Relaxed surfaces of LiInI4 (P21/c)

Miller indices refer to the conventional cell with roughly a = 8.2 Å, b = 7.4 Å, c = 15.0 Å, beta = 92.7°. A slab's termination, or an adsorbate's site, needn't be the most stable one. Unless it was free, the lattice is the bulk crystal's, which may come from another functional.

A (011) slab (32 I, 8 In and 8 Li atoms), relaxed in r2SCAN+rVV10:
48
Lattice="8.2539 0 0 -0.6948 16.6298 0 0 0 27.8066" pbc="T T F"
I 7.606 8.436 7.163
I 3.25 7.837 7.984
I 2.675 1.793 8.068
In 5.509 9.13 8.756
I 5.199 11.847 8.823
I 6.871 1.321 9.093
I 0.318 5.223 9.652
Li 0.918 8.294 9.703
I 1.059 11.325 9.894
Li 1.269 0.133 10.021
In 2.437 3.548 10.142
I 2.873 14.977 10.372
I 4.699 4.909 10.724
In 5.107 16.347 11.069
I 6.448 8.574 11.305
Li 6.616 11.548 11.311
Li 6.986 3.283 11.515
I 7.242 14.642 11.479
I 1.445 1.96 12.2
I 2.323 8 12.297
In 2.094 10.705 12.385
I 4.335 12.053 13.098
I 5.569 1.396 13.201
I 7.571 5.24 13.772
I -0.012 11.389 14.034
I 1.99 15.234 14.605
I 3.224 4.577 14.709
In 5.465 5.925 15.422
I 5.236 8.63 15.51
I 6.114 14.67 15.607
I 0.317 1.988 16.327
Li 0.573 13.347 16.292
Li 0.943 5.082 16.496
I 1.111 8.056 16.502
In 2.452 0.283 16.737
I 2.86 11.721 17.083
I 4.687 1.653 17.435
In 5.122 13.081 17.664
Li 6.29 16.497 17.785
I 6.501 5.305 17.913
Li 6.642 8.336 18.103
I 7.241 11.407 18.155
I 0.688 15.309 18.714
I 2.36 4.783 18.984
In 2.051 7.5 19.051
I 4.884 14.837 19.739
I 4.309 8.792 19.822
I -0.047 8.194 20.643

A (010) slab (32 I, 8 In and 8 Li atoms), relaxed in r2SCAN+rVV10:
48
Lattice="8.2539 0 0 -0.6948 14.9067 0 0 0 30.2773" pbc="T T F"
I 7.61 4.627 7.185
I 5.196 8.418 7.264
I 3.245 4.423 8.205
In 5.503 5.917 8.324
I 1.009 8.474 8.369
Li 0.912 5.606 9.534
Li 6.608 9.051 9.718
I 4.337 10.522 10.85
I 1.993 13.968 10.848
I 0.327 2.831 10.861
I 6.459 6.471 10.881
In 2.103 8.98 10.852
In 2.435 1.505 12.026
I 4.696 2.992 11.973
I 2.337 6.513 11.967
I -0.028 10.305 12.021
I 6.136 14.013 12.084
Li 0.568 13.086 13.202
Li 7.013 1.868 13.393
I 1.448 0.918 14.546
I 7.588 4.636 14.543
I 5.23 8.422 14.525
I 2.87 11.909 14.61
In 5.115 13.424 14.59
I 3.217 4.456 15.668
In 5.462 5.97 15.688
I 1.101 8.371 15.732
I 7.241 12.089 15.735
I 5.578 0.968 15.752
Li 6.666 9.321 16.884
Li 0.915 5.633 17.076
I 6.483 6.559 18.193
I 0.32 2.852 18.256
In 2.087 8.959 18.251
I 4.348 10.446 18.304
I 1.99 13.966 18.31
In 2.45 1.527 19.426
I 4.684 3.069 19.427
I 2.341 6.515 19.429
I -0.021 10.284 19.417
I 6.112 13.924 19.396
Li 6.955 1.598 20.559
Li 0.564 13.06 20.743
I 1.356 1.021 21.909
In 5.156 13.371 21.953
I 2.898 11.877 22.072
I 5.544 0.965 23.014
I 7.263 12.081 23.092

A (012) slab (32 I, 8 In and 8 Li atoms), relaxed in r2SCAN+rVV10 with the first 23 atoms held:
48
Lattice="8.2539 0 0 -0.6948 20.9659 0 0 0 28.3234" pbc="T T F"
I 2.332 13.271 11.947
I 6.814 2.811 11.986
Li 1.25 1.346 12.136
Li 6.657 17.05 12.116
I 2.857 20.489 12.337
I 7.579 10.178 12.411
In 2.105 15.834 12.843
I 3.205 9.28 13.07
I 7.232 19.84 13.242
In 5.802 0.632 13.36
In 2.452 4.551 13.651
I 0.327 6.31 13.769
I 4.354 16.869 13.941
In 5.454 10.316 14.168
I -0.02 15.971 14.6
I 4.702 5.661 14.674
Li 7.004 3.838 14.875
Li 0.902 9.1 14.895
I 1.44 2.372 15.025
I 5.227 12.878 15.063
I 5.575 1.556 15.912
I 1.093 12 15.89
I 6.466 8.966 16.362
I 7.66 15.094 7.24
I 3.298 14.298 7.883
In 5.552 15.365 8.959
Li 0.953 14.538 9.646
I 5.24 17.967 9.762
I 1.094 17.236 10.668
I 2.667 3.613 11.085
I 6.512 14.123 11.219
I 1.965 19.445 16.393
I 6.094 18.589 17.108
I 2.324 8.099 17.209
Li 6.632 11.783 17.447
Li 0.568 17.12 17.452
I 2.843 15.31 17.611
In 2.029 10.667 18.12
I 7.202 14.698 18.536
In 5.092 16.452 18.583
In 1.648 20.412 18.928
I 0.231 1.183 19.093
I 4.3 11.647 19.239
Li 6.187 19.77 19.702
I 4.572 0.621 19.95
I -0.063 10.841 19.856
I 0.665 18.23 20.29
I 4.837 17.551 21.068

A (001) slab (16 I, 4 In and 4 Li atoms), relaxed in r2SCAN+rVV10:
24
Lattice="7.3716 0 0 0 8.2539 0 0 0 27.8015" pbc="T T F"
I 4.965 3.607 7.078
I 5.997 7.962 7.254
Li 3.893 1.27 8.512
In 4.923 5.846 8.618
I 1.322 2.631 9.149
I 2.413 6.823 9.24
I 6.091 5.548 11.069
I 4.938 1.428 11.169
In 2.392 2.438 11.644
Li 3.74 6.958 11.963
I 1.225 0.341 12.997
I 2.33 4.687 13.15
I 6.016 3.22 14.652
I 4.911 7.565 14.804
Li 0.054 0.948 15.838
In 6.078 5.469 16.157
I 1.252 6.478 16.632
I 2.405 2.359 16.733
I 6.099 1.084 18.561
I 5.008 5.276 18.653
In 1.237 2.06 19.183
Li 0.207 6.637 19.289
I 2.312 8.199 20.547
I 1.279 4.299 20.723

A (13-3) slab (80 I, 20 In and 20 Li atoms), relaxed in r2SCAN+rVV10 with the first 54 atoms held:
120
Lattice="16.6443 0 0 4.2984 25.4757 0 0 0 29.3325" pbc="T T F"
I 13.451 12.255 11.448
I 6.687 9.073 11.455
I 10.314 18.525 11.513
I 7.148 5.062 13.472
Li 15.229 11.243 13.484
In 11.762 12.657 13.547
I 10.482 15.044 13.549
Li 3.835 17.355 13.54
I 17.503 18.08 13.541
I 6.342 1.109 13.594
I 16.832 2.055 13.6
I 13.107 4.29 13.587
I 3.193 7.373 13.636
In 5.915 7.472 13.567
I 13.774 8.545 13.583
I 3.938 11.601 13.6
I 16.99 13.596 13.644
In 15.71 15.984 13.646
I 6.89 17.039 13.594
I 13.698 20.095 13.611
In 4.913 21.168 13.627
I 7.635 21.267 13.557
I 14.366 24.35 13.607
I 9.969 10.56 13.652
Li 6.993 11.285 13.654
Li 12.243 17.397 13.71
I 20.324 23.578 13.721
Li 14.884 3.279 15.623
I 11.102 22.573 15.611
I 13.43 0.58 15.722
I 3.593 3.636 15.739
In 11.418 4.692 15.686
I 10.137 7.079 15.688
I 6.546 9.075 15.733
Li 3.49 9.391 15.679
I 17.159 10.115 15.68
I 13.354 12.131 15.75
I 7.29 13.302 15.696
I 14.021 16.385 15.746
I 10.296 18.62 15.733
I 4.141 19.567 15.739
I 17.06 21.802 15.726
In 9.868 24.983 15.706
I 9.625 2.596 15.791
Li 6.648 3.32 15.793
I 16.646 5.632 15.783
In 15.365 8.019 15.785
Li 11.899 9.432 15.849
In 4.569 13.204 15.766
I 7.147 24.884 15.775
I 3.335 15.613 15.86
I 16.814 2.151 17.819
I 13.677 8.421 17.885
I 3.797 11.602 17.878
I 7.508 25.162 7.286
I 10.244 2.778 7.426
I 7.807 21.021 9.087
I 7.115 5.594 9.175
I 6.501 1.072 9.31
In 8.264 3.204 9.302
I 7.082 17.076 9.326
I 13.852 20.167 9.337
In 6.658 23.467 9.256
I 14.459 24.38 9.315
I 16.955 2.027 9.362
I 3.933 23.318 9.356
Li 3.346 1.507 9.575
Li 11.352 1.455 9.598
I 13.517 0.565 11.297
I 3.676 3.765 11.271
I 7.435 13.031 11.259
I 16.307 6.039 11.411
In 6.276 15.477 11.387
I 14.188 16.528 11.409
Li 7.285 19.196 11.407
In 12.101 20.601 11.387
I 17.36 21.535 11.437
I 10.842 22.995 11.353
Li 4.283 25.336 11.408
In 0.948 3.701 11.495
I 3.544 15.357 11.487
I 4.265 19.567 11.469
In 16.059 23.908 11.526
I 7.25 24.938 11.547
I 9.733 2.59 11.601
Li 15.482 19.254 11.589
Li 12.533 25.39 11.578
Li 11.645 1.421 17.744
I 17.395 18.086 17.732
I 6.939 5.318 17.846
In 9.535 16.974 17.838
Li 18.894 20.761 17.755
I 7.531 21.213 17.785
In 15.367 22.244 17.806
In 15.027 0.075 17.946
I 6.218 1.109 17.864
Li 3.198 1.48 17.925
I 12.94 4.148 17.923
In 4.207 5.198 17.945
I 10.821 14.637 17.922
Li 10.499 20.815 17.925
I 14.066 24.617 17.896
I 13.61 20.111 18.035
I 3.94 23.156 17.98
I 3.049 7.645 18.073
I 6.808 16.91 18.061
Li 15.775 19.221 19.735
Li 7.137 19.168 19.758
I 13.276 0.508 19.996
I 3.401 3.6 20.006
In 18.864 17.472 20.031
I 10.173 18.649 19.97
I 3.982 19.604 20.023
I 16.967 21.771 20.017
I 10.849 22.833 19.976
In 8.124 22.684 20.076
I 3.368 15.082 20.157
I 6.974 25.13 20.246
I 16.884 17.897 21.907
I 7.274 20.989 22.047

A (11-3) slab (48 I, 12 In and 12 Li atoms), relaxed in r2SCAN+rVV10 with the first 28 atoms held:
72
Lattice="11.0665 0 0 6.8839 21.891 0 0 0 28.1392" pbc="T T F"
Li 12.432 21.608 12.099
Li 4.698 5.337 12.197
Li 8.86 10.769 12.198
Li 8.01 16.389 12.296
I 14.248 13.68 13.328
I 5.043 2.532 13.379
I 6.234 10.743 13.394
In 12.535 11.585 13.439
In 12.319 18.101 13.405
I 15.196 21.661 13.428
I 1.84 5.279 13.481
I 9.605 8.068 13.457
I 10.677 15.947 13.463
I 7.516 18.974 13.48
I 1.132 1.158 14.659
In 7.395 2.031 14.734
I 9.038 4.185 14.676
In 7.179 8.547 14.7
I 13.481 9.389 14.746
I 10.109 12.064 14.682
I 6.808 14.853 14.658
I 11.402 20.362 14.712
I 5.466 6.452 14.811
I 14.672 17.6 14.76
Li 11.704 3.743 15.843
Li 10.854 9.363 15.941
Li 15.017 14.795 15.942
Li 14.166 20.415 16.04
I 5.068 7.19 7.222
I 6.537 15.336 7.216
Li 6.485 17.56 8.899
Li 2.91 6.73 8.961
I 16.989 20.289 9.437
I 8.059 9.681 9.506
I 4.352 12.06 9.521
I 11.231 6.732 9.554
In 6.08 14.082 9.636
In 6.242 7.685 9.667
I 3.419 4.036 9.771
I 9.183 17.621 9.775
I 2.939 0.145 10.848
I 7.262 5.43 10.834
I 10.338 2.43 10.906
I 11.654 10.903 10.939
I 8.478 13.613 10.91
I 12.992 19.059 10.925
In 12.004 4.518 10.982
In 8.155 19.896 10.997
I 5.224 16.322 11.088
I 3.948 8.123 11.166
I 4.7 12.009 16.973
In 0.492 0.236 17.142
I 3.424 3.81 17.051
I 6.723 1.073 17.214
I 11.236 6.519 17.229
I 8.061 9.229 17.2
In 7.71 15.614 17.158
I 9.376 17.702 17.233
I 12.452 14.702 17.306
I 16.776 19.987 17.291
I 10.531 2.511 18.365
I 5.229 16.096 18.368
In 2.568 6.05 18.503
In 13.472 12.447 18.473
I 4.296 8.072 18.619
I 11.655 10.451 18.633
I 8.484 13.4 18.586
I 9.609 21.734 18.703
Li 2.163 2.572 19.241
Li 5.738 13.402 19.178
I 2.111 4.796 20.923
I 14.646 12.942 20.917

A (10-3) slab (48 I, 12 In and 12 Li atoms), relaxed in r2SCAN+rVV10:
72
Lattice="7.3716 0 0 0 28.3096 0 0 0 29.6704" pbc="T T F"
I 2.073 8.956 7.021
I 5.122 12.341 7.092
Li 7.274 10.648 7.711
I 1.302 5.088 9.221
I 6.079 16.263 9.232
I 1.602 19.575 9.244
In 6.09 13.602 9.349
I 5.931 22.945 9.273
In 1.197 7.789 9.354
I 6.009 8.863 9.501
I 1.235 12.392 9.49
Li 3.767 21.272 9.917
I 2.247 1.857 11.388
I 5.018 26.886 11.407
I 4.989 5.298 11.522
I 2.36 15.736 11.453
In 4.973 24.224 11.523
I 2.389 8.85 11.565
I 4.932 12.445 11.577
In 2.46 18.439 11.597
Li 0.173 3.81 11.71
Li 0.039 10.559 11.687
I 5.018 19.525 11.746
I 2.45 23.041 11.68
I 1.359 26.387 13.601
In 1.266 0.783 13.714
In 6.083 6.481 13.72
I 1.249 12.496 13.684
Li 3.74 14.461 13.655
I 6.122 1.943 13.773
I 1.259 5.396 13.823
I 5.973 9.187 13.824
I 6.138 16.019 13.753
I 1.275 19.51 13.805
I 6.14 23.078 13.755
Li 3.649 21.172 13.925
Li 7.334 25.043 15.746
I 2.288 8.718 15.846
I 4.945 12.509 15.847
I 2.452 1.886 15.917
I 2.436 15.962 15.897
I 2.454 23.136 15.915
I 4.961 26.705 15.865
Li 0.054 3.444 16.015
I 4.935 5.409 15.986
In 2.397 11.424 15.951
In 4.952 17.121 15.956
I 5.044 19.828 16.07
I 1.333 26.69 17.924
Li 3.725 7.346 17.984
Li 3.859 14.095 17.961
I 6.135 23.174 17.99
I 1.246 5.46 18.093
I 6.074 9.055 18.106
I 1.303 12.607 18.149
In 1.287 21.99 18.148
In 6.146 27.776 18.073
I 6.046 2.169 18.218
I 5.933 16.048 18.282
I 1.332 19.328 18.263
Li 0.081 24.942 19.753
I 4.921 5.513 20.181
I 2.323 9.042 20.169
In 2.405 4.303 20.322
In 4.882 10.116 20.316
I 2.394 1.642 20.439
I 4.987 12.817 20.449
I 2.245 23.269 20.398
I 5.288 26.639 20.426
Li 3.588 7.257 21.96
I 1.436 5.564 22.579
I 5.759 8.949 22.649

A (11-1) slab (48 I, 12 In and 12 Li atoms), relaxed in r2SCAN+rVV10:
72
Lattice="11.0665 0 0 5.638 15.7342 0 0 0 32.1996" pbc="T T F"
I 5.217 8.804 7.39
I 3.146 4.774 7.817
I 10.296 3.13 8.524
In 4.789 6.552 8.925
I 14.036 15.138 9.409
I 9.981 13.052 9.639
I 7.205 5.514 9.778
Li 7.782 2.417 9.853
Li 5.161 9.953 9.915
I 5.055 1.808 10.445
I 7.846 9.58 10.713
In 11.557 14.952 10.656
In 11.276 2.508 10.998
I 6.827 15.702 11.11
I 3.942 7.802 11.276
I 4.571 12.049 11.797
I 1.929 4.386 11.932
Li 15.239 15.163 12.164
Li 6.77 7.238 12.368
I 11.677 10.248 12.369
I 8.915 2.329 12.478
In 6.895 10.995 12.9
I 9.447 6.342 13.143
I 12.375 14.48 13.268
I 5.58 4.794 13.689
I 8.533 12.94 13.801
In 11.084 8.259 14.136
I 3.446 1.178 14.607
I 6.248 9.005 14.637
Li 11.229 12.016 14.599
Li 2.689 4.132 14.746
I 16.02 14.829 15.011
I 13.416 7.157 15.114
I 11.148 3.558 15.838
I 13.947 11.376 15.849
In 1.018 1.001 15.918
In 6.384 4.277 16.281
I 7.321 1.721 16.361
I 10.159 9.636 16.35
I 10.69 13.856 17.085
I 8.086 6.184 17.189
Li 4.713 1.147 17.453
I 3.956 4.1 17.593
Li 12.878 8.996 17.6
I 6.792 12.008 17.562
In 13.023 12.753 18.063
I 4.507 8.073 18.399
I 1.822 0.484 18.511
I 11.731 6.533 18.932
I 14.66 14.671 19.056
In 6.145 10.018 19.299
I 9.553 2.949 19.722
I 12.429 10.764 19.83
Li 6.27 13.775 19.832
Li 8.867 5.85 20.036
I 5.473 0.893 20.268
I 8.469 8.964 20.403
I 9.099 13.211 20.924
I 6.213 5.31 21.089
In 7.193 2.771 21.201
In 12.549 6.061 21.544
I 5.194 11.433 21.487
I 2.347 3.471 21.754
Li 10.686 2.861 22.347
Li 7.879 11.06 22.285
I 5.835 15.498 22.422
I 3.059 7.961 22.56
I 10.071 5.874 22.791
In 8.251 14.461 23.275
I 8.172 2.149 23.676
I 4.256 0.505 24.383
I 7.823 12.209 24.81

A (10-2) slab (32 I, 8 In and 8 Li atoms), relaxed in r2SCAN+rVV10:
48
Lattice="7.3716 0 0 0 21.7316 0 0 0 25.0684" pbc="T T F"
I 5.135 0.034 7.118
I 5.922 10.899 7.118
I 1.61 7.577 7.736
I 2.076 18.442 7.736
Li 3.76 9.381 8.078
Li 7.297 20.247 8.078
I 6.058 4.32 8.419
I 4.999 15.186 8.419
In 6.096 1.734 9.065
In 4.961 12.6 9.065
I 1.245 0.6 9.456
I 2.441 11.466 9.456
I 5.018 8.028 10.211
I 6.039 18.894 10.211
In 2.466 6.925 10.268
In 1.22 17.791 10.268
I 2.338 4.251 10.667
I 1.348 15.117 10.667
I 4.937 1.048 11.485
I 6.12 11.914 11.485
Li 3.625 10.09 12.016
Li 0.061 20.956 12.016
I 1.263 8.442 12.193
I 2.423 19.307 12.193
I 6.109 4.992 12.875
I 4.949 15.857 12.875
Li 3.747 3.343 13.052
Li 7.311 14.209 13.052
I 1.252 1.519 13.583
I 2.434 12.385 13.583
I 5.034 9.182 14.401
I 6.023 20.048 14.401
In 4.905 6.508 14.8
In 6.152 17.374 14.8
I 2.353 5.405 14.858
I 1.333 16.271 14.858
I 4.931 1.968 15.612
I 6.126 12.834 15.612
In 2.41 0.833 16.003
In 1.276 11.699 16.003
I 1.313 9.113 16.65
I 2.372 19.979 16.65
Li 3.612 4.052 16.991
Li 0.074 14.918 16.991
I 5.762 5.857 17.333
I 5.296 16.723 17.333
I 1.449 2.534 17.951
I 2.237 13.4 17.951

A (100) slab (32 I, 8 In and 8 Li atoms), relaxed in r2SCAN+rVV10 with the first 20 atoms held:
48
Lattice="7.3716 0 0 0 14.9229 0 0 0 29.9124" pbc="T T F"
I 4.932 6.382 12.324
I 6.126 13.843 12.324
In 4.96 1.38 12.437
In 6.097 8.841 12.437
I 2.451 0.844 13.475
I 1.235 8.306 13.475
Li 7.274 5.556 13.794
Li 3.783 13.018 13.794
I 6.113 2.811 14.497
I 4.945 10.272 14.497
I 2.427 4.651 15.415
I 1.259 12.112 15.415
Li 3.588 1.905 16.118
Li 0.097 9.367 16.118
I 6.137 6.617 16.438
I 4.92 14.078 16.438
In 1.274 6.081 17.475
In 2.411 13.543 17.475
I 1.246 1.079 17.588
I 2.44 8.541 17.588
I 2.597 3.978 7.112
I 1.089 11.439 7.112
I 6.413 6.443 8.094
I 4.644 13.904 8.094
Li 3.322 1.538 8.434
Li 0.363 9 8.434
In 1.465 5.571 9.051
In 2.221 13.033 9.051
I 0.911 0.52 9.253
I 2.775 7.981 9.253
I 5.034 2.857 10.162
I 6.023 10.319 10.162
I 1.342 4.302 11.461
I 2.344 11.763 11.461
I 5.028 3.16 18.452
I 6.03 10.621 18.452
I 1.348 4.604 19.751
I 2.338 12.066 19.751
I 4.596 6.942 20.66
I 6.461 14.403 20.66
In 5.151 1.89 20.862
In 5.907 9.352 20.862
Li 7.008 5.923 21.478
Li 4.049 13.385 21.478
I 2.727 1.018 21.819
I 0.959 8.48 21.819
I 6.283 3.483 22.8
I 4.775 10.945 22.8

A (110) slab (32 I, 8 In and 8 Li atoms), relaxed in r2SCAN+rVV10 with the first 18 atoms held:
48
Lattice="11.0665 0 0 -0.5182 14.9139 0 0 0 25.1971" pbc="T T F"
I 1.113 4.692 10.483
In 5.133 1.559 10.58
Li 2.934 13.127 10.553
I 7.274 10.502 11.316
I 0.076 12.122 11.354
I 2.707 0.939 11.759
Li 9.94 9.333 11.751
I 6.846 3.021 12.085
I 8.911 6.546 12.532
I 1.638 8.368 12.665
I 3.702 11.892 13.112
Li 0.608 5.581 13.446
I 7.841 13.975 13.438
I 10.472 2.792 13.843
I 3.274 4.412 13.881
Li 7.614 1.786 14.644
In 5.415 13.355 14.617
I 9.435 10.221 14.714
I 6.465 8.224 7.257
I 8.706 12.06 7.454
I 1.643 14.237 7.942
I 8.356 4.49 8.318
I 4.328 3.059 8.367
Li 5.862 5.691 8.444
I 10.426 8.52 9.006
In 10.288 13.46 9.085
I 3.269 10.509 9.203
Li 1.474 1.85 9.399
In 5.559 9.104 9.706
I 5.559 14.07 9.749
I 9.892 1.01 9.878
In 9.841 6.059 9.981
I 4.923 6.65 10.801
I 5.625 8.264 14.396
In 0.707 8.854 15.216
I 0.656 13.904 15.319
I 4.99 0.844 15.448
In 4.989 5.81 15.491
Li 9.074 13.064 15.798
I 7.279 4.405 15.994
In 0.261 1.454 16.112
I 0.122 6.394 16.191
Li 4.686 9.223 16.754
I 6.221 11.855 16.83
I 2.192 10.424 16.879
I 8.905 0.677 17.255
I 1.842 2.854 17.743
I 4.083 6.689 17.94

A (111) slab (48 I, 12 In and 12 Li atoms), relaxed in r2SCAN+rVV10 with the first 54 atoms held:
72
Lattice="11.0665 0 0 4.3921 16.0543 0 0 0 34.4352" pbc="T T F"
I 6.079 0.146 11.725
I 4.316 4.238 11.685
Li 3.784 11.101 11.959
Li 7.844 15.076 12.131
I 8.185 5.748 12.275
Li 5.518 6.995 12.266
I 9.898 1.895 12.5
I 6.548 9.881 12.487
I 4.986 13.857 12.54
In 5.133 2.156 13.302
I 8.613 13.04 14.113
I 2.707 1.17 14.197
I 10.434 9.232 14.226
I 12.18 5.133 14.284
In 9.827 6.577 14.263
I 3.279 10.921 15.046
I 5.024 6.822 15.105
In 5.631 9.477 15.067
I 12.752 14.884 15.133
I 6.846 3.015 15.217
In 10.326 13.898 16.028
I 10.472 2.197 16.79
I 8.911 6.173 16.843
I 5.561 14.159 16.83
Li 9.94 9.059 17.064
I 7.274 10.307 17.055
Li 7.614 0.978 17.199
Li 14 13.035 17.236
I 3.274 3.706 17.38
Li 11.674 4.954 17.371
I 12.704 7.839 17.592
I 11.143 11.816 17.645
I 9.38 15.908 17.605
In 0.223 0.115 18.407
I 3.702 10.998 19.218
I 5.524 7.191 19.331
I 13.255 15.183 19.302
I 7.269 3.092 19.389
In 4.917 4.536 19.368
I 11.18 4.781 20.21
In 11.788 7.436 20.172
I 9.435 8.88 20.151
I 7.841 12.843 20.238
I 1.936 0.973 20.322
In 5.415 11.857 21.133
I 5.562 0.156 21.895
I 4 4.132 21.948
I 11.717 12.118 21.935
Li 5.03 7.018 22.169
I 2.364 8.265 22.16
Li 7.096 14.991 22.304
Li 6.764 2.912 22.476
I 4.47 13.867 22.71
I 6.232 9.775 22.751
I 12.767 7.541 7.556
I 13.531 15.179 8.947
I 3.821 11.264 9.187
I 5.912 7.248 9.299
In 3.494 8.527 9.265
I 2.2 0.839 10.055
In 15.19 15.921 10.891
I 2.679 8.263 11.92
Li 1.514 2.886 12.288
Li 9.034 11.127 22.147
I 7.87 5.75 22.515
In 10.817 14.146 23.544
I 8.349 13.174 24.38
I 4.636 6.765 25.136
I 6.728 2.748 25.248
In 7.054 5.486 25.171
I 12.476 14.888 25.488
I 8.848 6.471 26.879

A (10-1) slab (32 I, 8 In and 8 Li atoms), relaxed in r2SCAN+rVV10 with the first 26 atoms held:
48
Lattice="7.3716 0 0 0 16.7138 0 0 0 31.0517" pbc="T T F"
Li 3.783 11.897 11.735
Li 0.097 7.574 11.955
In 4.96 15.424 12.175
I 1.259 10.31 12.698
I 1.327 1.685 12.839
I 2.44 6.131 12.827
I 2.451 14.446 12.814
I 4.932 3.117 14.544
I 6.044 7.563 14.532
I 4.92 11.515 14.557
I 6.113 15.652 14.673
In 2.411 10.538 15.196
Li 7.274 1.673 15.416
Li 3.588 14.065 15.636
In 6.097 5.2 15.856
I 2.427 0.086 16.379
I 1.235 4.223 16.494
I 2.359 8.175 16.52
I 1.246 12.621 16.507
I 6.137 1.292 18.238
I 6.126 9.607 18.225
I 5.013 14.053 18.212
I 4.945 5.428 18.354
In 1.274 0.314 18.877
Li 3.783 8.164 19.096
Li 0.097 3.841 19.317
I 5.909 11.19 7.01
I 5.175 6.668 7.177
In 6.045 8.953 8.441
Li 0.015 5.631 8.589
I 2.154 3.831 8.926
I 1.244 8.14 9.169
I 4.956 0.966 10.733
I 6.012 13.307 10.774
I 4.861 9.157 10.934
I 6.089 5.079 11.033
In 1.26 4.04 11.521
In 4.945 11.698 19.531
I 2.403 10.659 20.018
I 1.175 6.581 20.117
I 2.326 2.432 20.278
I 1.27 14.772 20.318
I 4.929 7.598 21.883
I 5.84 11.907 22.125
Li 3.7 10.107 22.462
In 2.36 6.786 22.611
I 1.489 9.07 23.874
I 2.223 4.548 24.042

A (102) slab (48 I, 12 In and 12 Li atoms), relaxed in r2SCAN+rVV10 with the first 32 atoms held:
72
Lattice="7.3716 0 0 0 22.7627 0 0 0 30.444" pbc="T T F"
Li 3.588 2.155 11.94
Li 0.097 13.537 11.94
I 1.327 6.73 12.463
I 2.359 18.111 12.463
I 5.013 4.652 12.575
I 6.044 16.033 12.575
Li 7.274 9.226 13.098
Li 3.783 20.607 13.098
I 1.246 2.651 13.552
I 2.44 14.032 13.552
I 4.92 0.491 14.152
I 6.137 11.872 14.152
I 2.427 9.776 14.872
I 1.259 21.158 14.872
In 4.96 5.364 15.188
In 6.097 16.745 15.188
In 2.411 0.874 15.256
In 1.274 12.255 15.256
I 6.113 7.843 15.572
I 4.945 19.224 15.572
I 2.451 5.747 16.292
I 1.235 17.128 16.292
I 6.126 3.587 16.892
I 4.932 14.968 16.892
Li 3.588 8.393 17.346
Li 0.097 19.774 17.346
I 2.359 1.586 17.869
I 1.327 12.967 17.869
I 5.013 10.89 17.981
I 6.044 22.271 17.981
Li 3.783 4.083 18.504
Li 7.274 15.464 18.504
I 6.073 10.052 7.099
I 4.985 21.434 7.099
I 2.619 7.905 8.126
I 1.067 19.286 8.126
Li 7.304 3.2 8.65
I 6.231 5.665 8.741
Li 3.753 14.581 8.65
I 4.826 17.046 8.741
I 2.516 3.639 9.43
I 1.169 15.02 9.43
In 6.117 10.447 9.731
In 4.941 21.828 9.731
In 1.373 6.216 9.783
In 2.312 17.597 9.783
I 6.153 1.509 10.394
I 4.904 12.89 10.394
I 1.232 10.925 10.856
I 2.454 22.307 10.856
I 4.98 8.703 11.484
I 6.077 20.084 11.484
I 1.294 8.917 18.96
I 2.391 20.298 18.96
I 4.917 6.694 19.588
I 6.14 18.075 19.588
I 1.218 4.729 20.05
I 2.467 16.11 20.05
In 5.998 0.022 20.661
In 2.431 7.172 20.713
In 5.059 11.404 20.661
In 1.255 18.554 20.713
I 4.855 2.599 21.014
I 6.202 13.98 21.014
I 1.14 0.573 21.703
I 2.545 11.954 21.703
Li 0.067 3.038 21.794
Li 3.618 14.419 21.794
I 6.305 9.714 22.318
I 4.752 21.096 22.318
I 2.387 7.567 23.345
I 1.299 18.948 23.345
